Relaxed structures from a DFT study of the Rh vacancy at the 1/2⟨110⟩ edge dislocation in Rh (Fm-3m)

They can include metastable forms and reference structures, such as a clean host or a free molecule. Learned potentials proposed many of the starting structures, and made any amorphous part.

The defect in the dipole's cell (Rh743), relaxed in PBEsol with the first 502 atoms held:
743
Lattice="41.6992 0 0 0.0692 26.1953 2.3156 0 0 9.2623" pbc="T T T"
Rh 16.78 1.034 0.742
Rh 36.153 1.019 0.745
Rh 14 1.176 0.719
Rh 11.214 1.309 0.691
Rh 22.491 7.32 0.716
Rh 25.157 7.276 0.715
Rh 27.825 7.275 0.715
Rh 30.493 7.317 0.715
Rh 19.832 7.403 0.717
Rh 33.156 7.396 0.716
Rh 17.188 7.516 0.725
Rh 35.806 7.503 0.72
Rh 38.43 7.634 0.739
Rh 25.084 0.738 0.801
Rh 27.861 0.737 0.801
Rh 22.314 0.795 0.788
Rh 30.628 0.792 0.788
Rh 19.55 0.901 0.766
Rh 33.389 0.894 0.767
Rh 14.578 7.658 0.751
Rh 12.017 7.824 0.811
Rh 41.007 7.792 0.788
Rh 1.848 7.905 0.868
Rh 4.384 7.889 0.949
Rh 9.481 7.899 0.9
Rh 6.939 7.875 0.963
Rh 7.033 3.547 1.344
Rh 12.718 3.399 1.441
Rh 1.308 3.503 1.411
Rh 9.903 3.521 1.391
Rh 4.162 3.551 1.354
Rh 23.942 16.073 1.432
Rh 26.51 16.068 1.42
Rh 29.078 16.066 1.433
Rh 23.738 2.932 1.529
Rh 26.478 2.904 1.532
Rh 29.216 2.93 1.529
Rh 20.998 3.008 1.517
Rh 31.953 3.004 1.519
Rh 18.252 3.119 1.499
Rh 34.696 3.109 1.502
Rh 37.447 3.234 1.481
Rh 15.493 3.253 1.474
Rh 40.213 3.371 1.452
Rh 21.224 9.548 1.485
Rh 23.859 9.484 1.477
Rh 26.498 9.463 1.474
Rh 29.138 9.481 1.477
Rh 31.776 9.541 1.483
Rh 18.597 9.649 1.496
Rh 34.407 9.638 1.492
Rh 15.987 9.783 1.515
Rh 37.022 9.764 1.509
Rh 13.395 9.936 1.548
Rh 21.361 16.123 1.467
Rh 31.661 16.115 1.47
Rh 34.248 16.243 1.51
Rh 18.775 16.253 1.508
Rh 16.181 16.405 1.539
Rh 10.809 10.058 1.59
Rh 13.569 16.535 1.557
Rh 5.607 5.671 1.94
Rh 2.731 5.662 2.002
Rh 8.459 5.662 1.965
Rh 11.401 5.601 2.108
Rh 25.235 18.293 2.093
Rh 27.79 18.286 2.097
Rh 16.992 5.339 2.244
Rh 35.967 5.327 2.25
Rh 14.24 5.472 2.208
Rh 38.702 5.452 2.223
Rh 41.498 5.583 2.156
Rh 22.575 11.704 2.241
Rh 25.194 11.664 2.229
Rh 27.812 11.662 2.229
Rh 30.432 11.698 2.241
Rh 22.695 18.273 2.163
Rh 30.329 18.262 2.172
Rh 20.159 18.365 2.249
Rh 22.426 5.138 2.272
Rh 25.132 5.09 2.277
Rh 27.836 5.09 2.277
Rh 30.541 5.136 2.273
Rh 19.714 5.225 2.262
Rh 33.25 5.219 2.264
Rh 19.958 11.789 2.258
Rh 33.052 11.78 2.257
Rh 17.351 11.916 2.278
Rh 35.662 11.901 2.276
Rh 14.754 12.065 2.305
Rh 12.157 12.201 2.336
Rh 32.866 18.359 2.256
Rh 17.592 18.531 2.305
Rh 14.976 18.669 2.328
Rh 18.145 25.012 2.33
Rh 34.92 25 2.33
Rh 15.367 25.154 2.306
Rh 12.598 25.284 2.283
Rh 23.721 24.787 2.385
Rh 26.539 24.764 2.396
Rh 29.353 24.784 2.384
Rh 20.931 24.876 2.357
Rh 32.139 24.871 2.355
Rh 15.391 1.105 3.046
Rh 37.538 1.086 3.05
Rh 12.607 1.247 3.021
Rh 9.82 1.358 2.991
Rh 23.824 7.293 3.031
Rh 26.491 7.27 3.03
Rh 29.16 7.291 3.031
Rh 21.16 7.357 3.032
Rh 31.826 7.352 3.031
Rh 34.484 7.447 3.033
Rh 18.507 7.456 3.035
Rh 15.878 7.583 3.05
Rh 37.122 7.566 3.042
Rh 21.312 13.932 3.018
Rh 23.912 13.874 2.99
Rh 26.507 13.86 2.98
Rh 29.102 13.869 2.991
Rh 31.704 13.924 3.019
Rh 34.305 14.039 3.05
Rh 26.473 0.73 3.118
Rh 20.932 0.843 3.093
Rh 23.698 0.76 3.112
Rh 29.246 0.758 3.112
Rh 32.009 0.839 3.093
Rh 18.166 0.966 3.069
Rh 34.77 0.955 3.071
Rh 13.291 7.742 3.093
Rh 39.725 7.71 3.074
Rh 0.58 7.864 3.14
Rh 18.713 14.05 3.051
Rh 16.117 14.2 3.079
Rh 13.514 14.338 3.102
Rh 16.527 20.783 3.133
Rh 13.798 20.905 3.111
Rh 3.115 7.908 3.229
Rh 10.748 7.88 3.169
Rh 19.302 20.645 3.183
Rh 33.753 20.635 3.176
Rh 5.66 7.875 3.282
Rh 8.213 7.888 3.255
Rh 22.202 20.537 3.324
Rh 30.872 20.53 3.307
Rh 25.11 20.503 3.421
Rh 27.954 20.499 3.417
Rh 2.727 3.541 3.696
Rh 5.598 3.55 3.658
Rh 8.47 3.543 3.677
Rh 11.318 3.47 3.736
Rh 25.227 16.07 3.738
Rh 27.792 16.065 3.739
Rh 25.108 2.911 3.847
Rh 27.847 2.91 3.847
Rh 22.369 2.965 3.84
Rh 30.584 2.962 3.841
Rh 19.627 3.06 3.824
Rh 33.324 3.054 3.827
Rh 16.875 3.184 3.803
Rh 36.07 3.17 3.808
Rh 14.108 3.325 3.774
Rh 38.828 3.302 3.783
Rh 41.604 3.441 3.75
Rh 22.541 9.511 3.796
Rh 25.179 9.468 3.791
Rh 27.818 9.467 3.79
Rh 30.457 9.506 3.795
Rh 19.909 9.594 3.805
Rh 33.093 9.586 3.803
Rh 17.29 9.713 3.82
Rh 35.717 9.698 3.815
Rh 38.323 9.835 3.837
Rh 14.689 9.859 3.846
Rh 22.653 16.088 3.763
Rh 30.368 16.08 3.765
Rh 20.069 16.18 3.804
Rh 32.954 16.171 3.806
Rh 17.48 16.331 3.841
Rh 12.102 10.006 3.884
Rh 9.517 10.087 3.924
Rh 14.877 16.474 3.865
Rh 20.824 22.717 3.941
Rh 32.239 22.713 3.938
Rh 18.038 22.864 3.904
Rh 15.274 23.003 3.876
Rh 23.664 22.631 3.999
Rh 26.537 22.621 4.026
Rh 29.408 22.625 3.994
Rh 9.921 5.642 4.338
Rh 4.181 5.672 4.271
Rh 7.027 5.668 4.258
Rh 1.252 5.631 4.398
Rh 23.962 18.278 4.437
Rh 26.513 18.297 4.4
Rh 29.061 18.266 4.444
Rh 15.623 5.404 4.545
Rh 12.839 5.542 4.488
Rh 40.089 5.519 4.515
Rh 26.503 11.659 4.543
Rh 21.428 18.301 4.524
Rh 31.596 18.293 4.532
Rh 23.779 5.109 4.591
Rh 26.484 5.084 4.593
Rh 29.188 5.107 4.591
Rh 21.071 5.178 4.583
Rh 31.895 5.173 4.585
Rh 18.355 5.279 4.57
Rh 34.607 5.27 4.573
Rh 37.33 5.388 4.554
Rh 21.266 11.741 4.565
Rh 23.885 11.679 4.55
Rh 29.122 11.675 4.55
Rh 31.743 11.733 4.564
Rh 18.653 11.848 4.583
Rh 34.359 11.836 4.581
Rh 16.052 11.989 4.606
Rh 13.456 12.138 4.636
Rh 18.882 18.449 4.597
Rh 16.289 18.604 4.635
Rh 16.755 25.083 4.633
Rh 13.981 25.221 4.61
Rh 22.324 24.823 4.688
Rh 25.126 24.769 4.709
Rh 27.951 24.767 4.708
Rh 30.748 24.82 4.686
Rh 19.538 24.941 4.658
Rh 33.53 24.933 4.658
Rh 11.214 1.309 5.322
Rh 22.491 7.32 5.347
Rh 25.157 7.276 5.346
Rh 27.825 7.275 5.346
Rh 30.493 7.317 5.347
Rh 19.832 7.403 5.348
Rh 33.156 7.396 5.347
Rh 22.613 13.896 5.318
Rh 25.21 13.864 5.298
Rh 27.803 13.86 5.298
Rh 30.403 13.889 5.319
Rh 20.012 13.984 5.35
Rh 25.084 0.738 5.432
Rh 27.861 0.737 5.432
Rh 22.314 0.795 5.419
Rh 30.628 0.792 5.419
Rh 19.55 0.901 5.397
Rh 33.389 0.894 5.398
Rh 16.78 1.034 5.373
Rh 36.153 1.019 5.376
Rh 14 1.176 5.35
Rh 17.188 7.516 5.356
Rh 35.806 7.503 5.351
Rh 38.43 7.634 5.37
Rh 14.578 7.658 5.382
Rh 12.017 7.824 5.443
Rh 41.007 7.792 5.419
Rh 33.005 13.975 5.351
Rh 17.415 14.124 5.381
Rh 14.817 14.272 5.407
Rh 15.16 20.847 5.436
Rh 1.848 7.905 5.5
Rh 9.481 7.899 5.531
Rh 32.336 20.574 5.542
Rh 17.906 20.715 5.468
Rh 4.384 7.889 5.58
Rh 6.939 7.875 5.594
Rh 20.728 20.582 5.555
Rh 23.672 20.511 5.707
Rh 26.531 20.5 5.743
Rh 29.397 20.505 5.696
Rh 1.308 3.503 6.042
Rh 7.033 3.547 5.975
Rh 9.903 3.521 6.022
Rh 4.162 3.551 5.985
Rh 20.998 3.008 6.148
Rh 18.252 3.119 6.13
Rh 34.696 3.109 6.133
Rh 37.447 3.234 6.112
Rh 15.493 3.252 6.105
Rh 12.718 3.399 6.072
Rh 40.213 3.371 6.083
Rh 21.224 9.548 6.116
Rh 23.859 9.484 6.108
Rh 26.498 9.463 6.105
Rh 29.138 9.481 6.108
Rh 31.776 9.541 6.114
Rh 18.597 9.649 6.127
Rh 34.407 9.638 6.123
Rh 15.987 9.783 6.147
Rh 37.022 9.764 6.14
Rh 21.361 16.123 6.098
Rh 23.942 16.073 6.063
Rh 26.51 16.068 6.051
Rh 29.078 16.066 6.064
Rh 31.661 16.115 6.101
Rh 34.248 16.243 6.141
Rh 18.775 16.253 6.139
Rh 23.738 2.932 6.16
Rh 26.478 2.904 6.163
Rh 29.216 2.93 6.161
Rh 31.953 3.004 6.15
Rh 13.395 9.936 6.179
Rh 10.809 10.058 6.221
Rh 16.181 16.405 6.17
Rh 13.569 16.535 6.188
Rh 19.427 22.79 6.237
Rh 33.633 22.782 6.235
Rh 16.654 22.935 6.205
Rh 13.897 23.066 6.181
Rh 25.101 22.624 6.336
Rh 27.972 22.62 6.333
Rh 22.235 22.659 6.284
Rh 30.832 22.655 6.279
Rh 2.731 5.662 6.633
Rh 5.607 5.671 6.571
Rh 8.459 5.662 6.597
Rh 11.401 5.601 6.739
Rh 25.235 18.293 6.724
Rh 27.79 18.286 6.728
Rh 14.24 5.472 6.839
Rh 41.498 5.583 6.787
Rh 22.695 18.273 6.794
Rh 30.329 18.262 6.803
Rh 22.426 5.138 6.903
Rh 25.132 5.09 6.908
Rh 27.836 5.09 6.908
Rh 30.541 5.136 6.904
Rh 19.714 5.225 6.893
Rh 33.25 5.219 6.895
Rh 16.992 5.339 6.875
Rh 35.967 5.327 6.881
Rh 38.702 5.452 6.854
Rh 22.575 11.704 6.872
Rh 25.194 11.664 6.86
Rh 27.812 11.662 6.861
Rh 30.432 11.698 6.872
Rh 19.958 11.789 6.889
Rh 33.052 11.78 6.888
Rh 17.351 11.916 6.909
Rh 35.662 11.901 6.907
Rh 14.754 12.065 6.936
Rh 20.159 18.365 6.88
Rh 32.866 18.359 6.887
Rh 17.592 18.531 6.936
Rh 15.367 25.154 6.937
Rh 12.598 25.284 6.914
Rh 12.157 12.201 6.967
Rh 14.976 18.669 6.959
Rh 23.721 24.787 7.016
Rh 26.539 24.764 7.027
Rh 29.353 24.784 7.015
Rh 20.931 24.876 6.988
Rh 32.139 24.871 6.986
Rh 18.145 25.012 6.961
Rh 34.92 25 6.961
Rh 9.82 1.358 7.622
Rh 21.312 13.932 7.649
Rh 23.912 13.874 7.621
Rh 26.507 13.86 7.611
Rh 29.102 13.869 7.622
Rh 31.704 13.924 7.65
Rh 26.473 0.73 7.749
Rh 20.932 0.843 7.724
Rh 23.698 0.76 7.743
Rh 29.246 0.758 7.742
Rh 32.009 0.839 7.724
Rh 18.166 0.966 7.7
Rh 34.77 0.955 7.702
Rh 15.391 1.105 7.677
Rh 37.538 1.086 7.681
Rh 12.607 1.247 7.652
Rh 23.824 7.293 7.662
Rh 26.491 7.27 7.661
Rh 29.16 7.291 7.662
Rh 21.16 7.357 7.663
Rh 31.826 7.352 7.662
Rh 34.484 7.447 7.663
Rh 18.507 7.456 7.666
Rh 15.878 7.583 7.681
Rh 37.122 7.566 7.673
Rh 13.291 7.742 7.723
Rh 39.725 7.71 7.705
Rh 34.305 14.039 7.682
Rh 18.713 14.05 7.682
Rh 16.117 14.2 7.711
Rh 13.514 14.338 7.733
Rh 13.798 20.905 7.742
Rh 0.58 7.864 7.771
Rh 10.748 7.88 7.8
Rh 19.302 20.645 7.814
Rh 33.753 20.635 7.808
Rh 16.527 20.783 7.764
Rh 3.115 7.909 7.86
Rh 5.66 7.875 7.913
Rh 8.213 7.888 7.885
Rh 30.872 20.53 7.938
Rh 22.202 20.537 7.955
Rh 27.955 20.499 8.048
Rh 25.11 20.503 8.052
Rh 2.727 3.541 8.327
Rh 5.598 3.55 8.288
Rh 8.47 3.543 8.308
Rh 16.874 3.183 8.434
Rh 36.07 3.17 8.439
Rh 14.108 3.325 8.405
Rh 38.828 3.302 8.414
Rh 41.604 3.441 8.381
Rh 11.318 3.469 8.366
Rh 22.541 9.511 8.427
Rh 25.179 9.468 8.421
Rh 27.818 9.467 8.421
Rh 30.457 9.506 8.426
Rh 19.909 9.594 8.436
Rh 33.093 9.586 8.434
Rh 35.717 9.698 8.446
Rh 22.653 16.088 8.394
Rh 25.227 16.07 8.369
Rh 27.792 16.065 8.37
Rh 30.368 16.08 8.396
Rh 20.069 16.18 8.434
Rh 32.954 16.171 8.437
Rh 25.108 2.911 8.478
Rh 27.847 2.91 8.478
Rh 22.369 2.965 8.471
Rh 30.584 2.962 8.472
Rh 19.627 3.06 8.455
Rh 33.324 3.054 8.457
Rh 17.29 9.713 8.451
Rh 38.323 9.835 8.468
Rh 14.689 9.859 8.477
Rh 12.102 10.006 8.515
Rh 17.48 16.331 8.471
Rh 14.877 16.474 8.496
Rh 18.038 22.864 8.535
Rh 15.274 23.003 8.507
Rh 9.517 10.087 8.555
Rh 23.664 22.631 8.631
Rh 29.408 22.625 8.625
Rh 20.824 22.717 8.572
Rh 32.239 22.713 8.569
Rh 26.537 22.621 8.657
Rh 4.181 5.672 8.902
Rh 7.027 5.668 8.889
Rh 1.251 5.631 9.029
Rh 9.921 5.642 8.969
Rh 26.513 18.297 9.031
Rh 12.839 5.542 9.119
Rh 40.089 5.519 9.145
Rh 23.962 18.278 9.068
Rh 29.061 18.266 9.075
Rh 23.779 5.109 9.221
Rh 26.484 5.084 9.224
Rh 29.188 5.107 9.222
Rh 21.071 5.178 9.214
Rh 31.895 5.173 9.216
Rh 18.355 5.279 9.201
Rh 34.607 5.27 9.204
Rh 15.623 5.404 9.176
Rh 37.33 5.388 9.185
Rh 21.266 11.741 9.196
Rh 23.885 11.679 9.181
Rh 26.503 11.659 9.174
Rh 29.122 11.675 9.181
Rh 31.743 11.733 9.195
Rh 18.653 11.848 9.214
Rh 34.359 11.836 9.212
Rh 16.052 11.989 9.237
Rh 21.428 18.301 9.155
Rh 31.596 18.293 9.163
Rh 18.882 18.449 9.228
Rh 13.981 25.221 9.241
Rh 13.456 12.138 9.266
Rh 16.289 18.604 9.266
Rh 22.324 24.823 9.319
Rh 25.126 24.769 9.34
Rh 27.95 24.767 9.339
Rh 30.748 24.82 9.317
Rh 19.538 24.941 9.289
Rh 33.53 24.933 9.288
Rh 16.755 25.083 9.264
Rh 22.613 13.896 9.949
Rh 25.21 13.864 9.928
Rh 27.803 13.861 9.929
Rh 30.403 13.889 9.95
Rh 20.012 13.984 9.981
Rh 33.005 13.975 9.982
Rh 17.415 14.124 10.012
Rh 14.817 14.272 10.038
Rh 17.906 20.715 10.099
Rh 15.16 20.847 10.066
Rh 20.728 20.582 10.186
Rh 32.336 20.574 10.173
Rh 23.673 20.511 10.338
Rh 29.397 20.505 10.327
Rh 26.531 20.5 10.374
Rh 16.654 22.935 10.836
Rh 13.897 23.066 10.812
Rh 22.235 22.659 10.915
Rh 30.833 22.655 10.91
Rh 19.427 22.79 10.867
Rh 33.633 22.782 10.866
Rh 25.101 22.624 10.966
Rh 27.972 22.619 10.964
Rh 38.926 1.152 0.724
Rh 0.007 1.284 0.701
Rh 2.791 1.378 0.673
Rh 5.6 1.406 0.657
Rh 8.421 1.389 0.664
Rh 39.621 9.912 1.537
Rh 36.846 16.389 1.539
Rh 0.509 10.047 1.576
Rh 3.093 10.106 1.61
Rh 5.662 10.106 1.63
Rh 8.228 10.102 1.623
Rh 39.463 16.52 1.559
Rh 0.392 16.622 1.57
Rh 10.939 16.633 1.566
Rh 3.026 16.696 1.583
Rh 5.661 16.711 1.579
Rh 8.299 16.693 1.574
Rh 38.265 12.044 2.299
Rh 40.866 12.191 2.33
Rh 35.442 18.519 2.309
Rh 38.063 18.652 2.327
Rh 12.327 18.78 2.334
Rh 40.72 18.761 2.329
Rh 6.989 18.895 2.328
Rh 9.664 18.858 2.332
Rh 37.696 25.134 2.308
Rh 40.462 25.26 2.288
Rh 1.521 25.366 2.267
Rh 4.286 25.428 2.253
Rh 7.06 25.433 2.251
Rh 9.832 25.384 2.26
Rh 1.767 12.276 2.356
Rh 4.364 12.311 2.379
Rh 6.954 12.32 2.387
Rh 9.554 12.282 2.368
Rh 1.69 18.844 2.368
Rh 4.314 18.892 2.366
Rh 40.317 1.218 3.029
Rh 1.399 1.338 3.002
Rh 4.191 1.399 2.978
Rh 7.012 1.401 2.974
Rh 36.904 14.183 3.077
Rh 39.508 14.321 3.098
Rh 0.428 14.434 3.116
Rh 10.899 14.441 3.118
Rh 3.044 14.497 3.133
Rh 5.657 14.522 3.139
Rh 8.279 14.499 3.133
Rh 36.524 20.767 3.131
Rh 39.255 20.883 3.112
Rh 0.278 20.975 3.107
Rh 2.97 21.032 3.106
Rh 11.081 21.003 3.097
Rh 5.656 21.074 3.096
Rh 8.368 21.064 3.091
Rh 35.548 16.319 3.842
Rh 1.574 23.193 3.844
Rh 9.779 23.213 3.84
Rh 4.3 23.251 3.836
Rh 7.038 23.258 3.836
Rh 40.915 9.984 3.87
Rh 1.802 10.085 3.91
Rh 4.379 10.107 3.939
Rh 6.945 10.103 3.944
Rh 38.153 16.457 3.865
Rh 12.253 16.59 3.878
Rh 40.779 16.577 3.876
Rh 1.724 16.684 3.896
Rh 4.325 16.734 3.901
Rh 6.976 16.71 3.888
Rh 9.618 16.667 3.885
Rh 35.02 22.852 3.903
Rh 37.783 22.984 3.877
Rh 12.523 23.124 3.855
Rh 40.533 23.099 3.859
Rh 36.964 11.971 4.602
Rh 39.563 12.116 4.629
Rh 34.15 18.441 4.602
Rh 36.758 18.589 4.638
Rh 13.651 18.728 4.647
Rh 39.396 18.711 4.649
Rh 10.985 18.824 4.65
Rh 5.627 18.9 4.65
Rh 8.32 18.883 4.65
Rh 36.31 25.068 4.634
Rh 39.079 25.198 4.613
Rh 0.143 25.317 4.592
Rh 11.215 25.339 4.586
Rh 2.902 25.4 4.574
Rh 5.671 25.438 4.564
Rh 8.448 25.416 4.568
Rh 0.465 12.236 4.658
Rh 10.855 12.249 4.668
Rh 3.066 12.303 4.686
Rh 5.661 12.312 4.701
Rh 8.255 12.301 4.695
Rh 0.378 18.807 4.65
Rh 0.008 1.282 5.332
Rh 2.791 1.376 5.304
Rh 5.6 1.403 5.288
Rh 8.419 1.386 5.295
Rh 38.928 1.15 5.354
Rh 35.605 14.111 5.38
Rh 38.206 14.255 5.404
Rh 12.207 14.395 5.426
Rh 40.817 14.381 5.421
Rh 1.736 14.47 5.437
Rh 4.351 14.512 5.448
Rh 9.588 14.475 5.442
Rh 37.891 20.829 5.436
Rh 40.615 20.934 5.421
Rh 1.639 20.993 5.398
Rh 4.301 21.048 5.394
Rh 9.725 21.04 5.409
Rh 12.436 20.957 5.418
Rh 7.015 21.078 5.406
Rh 6.968 14.513 5.451
Rh 35.15 20.701 5.463
Rh 2.937 23.226 6.149
Rh 5.667 23.256 6.146
Rh 39.62 9.91 6.168
Rh 0.509 10.044 6.206
Rh 3.093 10.104 6.242
Rh 36.847 16.39 6.171
Rh 39.465 16.522 6.187
Rh 0.402 16.629 6.19
Rh 10.938 16.633 6.198
Rh 3.025 16.71 6.184
Rh 5.652 16.718 6.198
Rh 8.297 16.695 6.203
Rh 36.402 22.92 6.205
Rh 39.156 23.044 6.182
Rh 0.208 23.143 6.161
Rh 8.412 23.243 6.152
Rh 11.151 23.174 6.163
Rh 5.663 10.103 6.261
Rh 8.229 10.1 6.253
Rh 38.264 12.044 6.93
Rh 35.442 18.519 6.939
Rh 1.689 18.844 6.933
Rh 4.313 18.891 6.932
Rh 37.697 25.134 6.939
Rh 40.47 25.251 6.914
Rh 1.523 25.364 6.899
Rh 4.284 25.426 6.884
Rh 7.052 25.425 6.877
Rh 9.831 25.384 6.891
Rh 40.863 12.183 6.957
Rh 1.765 12.275 6.987
Rh 4.365 12.31 7.011
Rh 6.958 12.31 7.015
Rh 9.555 12.282 6.999
Rh 38.062 18.653 6.963
Rh 12.327 18.78 6.964
Rh 40.718 18.765 6.972
Rh 6.989 18.899 6.971
Rh 9.664 18.858 6.968
Rh 1.399 1.337 7.633
Rh 4.19 1.398 7.609
Rh 7.013 1.402 7.604
Rh 40.316 1.219 7.659
Rh 36.904 14.183 7.708
Rh 39.509 14.321 7.728
Rh 0.426 14.431 7.745
Rh 10.899 14.44 7.749
Rh 39.253 20.885 7.74
Rh 0.267 20.982 7.724
Rh 2.968 21.043 7.71
Rh 11.082 21.003 7.729
Rh 5.668 21.082 7.714
Rh 8.37 21.066 7.72
Rh 3.044 14.5 7.757
Rh 5.66 14.517 7.767
Rh 8.279 14.498 7.763
Rh 36.523 20.767 7.763
Rh 40.915 9.984 8.502
Rh 1.802 10.086 8.542
Rh 35.546 16.317 8.473
Rh 38.152 16.457 8.496
Rh 12.256 16.588 8.509
Rh 40.775 16.574 8.507
Rh 1.711 16.661 8.516
Rh 4.342 16.706 8.52
Rh 6.98 16.706 8.519
Rh 9.62 16.668 8.516
Rh 35.02 22.852 8.534
Rh 37.781 22.984 8.508
Rh 12.523 23.124 8.487
Rh 40.53 23.1 8.49
Rh 1.57 23.193 8.471
Rh 9.781 23.214 8.472
Rh 4.304 23.25 8.463
Rh 7.041 23.259 8.467
Rh 4.379 10.109 8.57
Rh 6.945 10.102 8.576
Rh 36.965 11.971 9.234
Rh 34.147 18.441 9.233
Rh 39.08 25.198 9.244
Rh 0.141 25.316 9.225
Rh 11.215 25.34 9.217
Rh 2.902 25.393 9.211
Rh 5.673 25.437 9.197
Rh 8.447 25.415 9.199
Rh 39.563 12.117 9.26
Rh 0.464 12.237 9.288
Rh 10.855 12.249 9.299
Rh 3.066 12.309 9.311
Rh 5.662 12.313 9.331
Rh 8.255 12.302 9.326
Rh 36.745 18.589 9.269
Rh 13.654 18.728 9.278
Rh 39.381 18.711 9.28
Rh 0.347 18.808 9.282
Rh 10.999 18.823 9.281
Rh 3.001 18.873 9.281
Rh 5.657 18.9 9.28
Rh 8.334 18.883 9.281
Rh 36.31 25.068 9.265
Rh 35.605 14.11 10.011
Rh 38.205 14.254 10.035
Rh 1.62 21.02 10.041
Rh 9.726 21.04 10.04
Rh 12.439 20.958 10.05
Rh 4.316 21.071 10.035
Rh 7.019 21.081 10.037
Rh 12.208 14.395 10.057
Rh 40.815 14.381 10.052
Rh 1.734 14.47 10.072
Rh 4.353 14.512 10.084
Rh 6.97 14.512 10.082
Rh 9.589 14.475 10.073
Rh 35.147 20.702 10.096
Rh 37.889 20.829 10.066
Rh 40.61 20.937 10.053
Rh 36.402 22.92 10.836
Rh 39.158 23.045 10.814
Rh 0.203 23.15 10.798
Rh 2.936 23.223 10.788
Rh 8.41 23.243 10.784
Rh 11.151 23.174 10.794
Rh 5.67 23.261 10.782
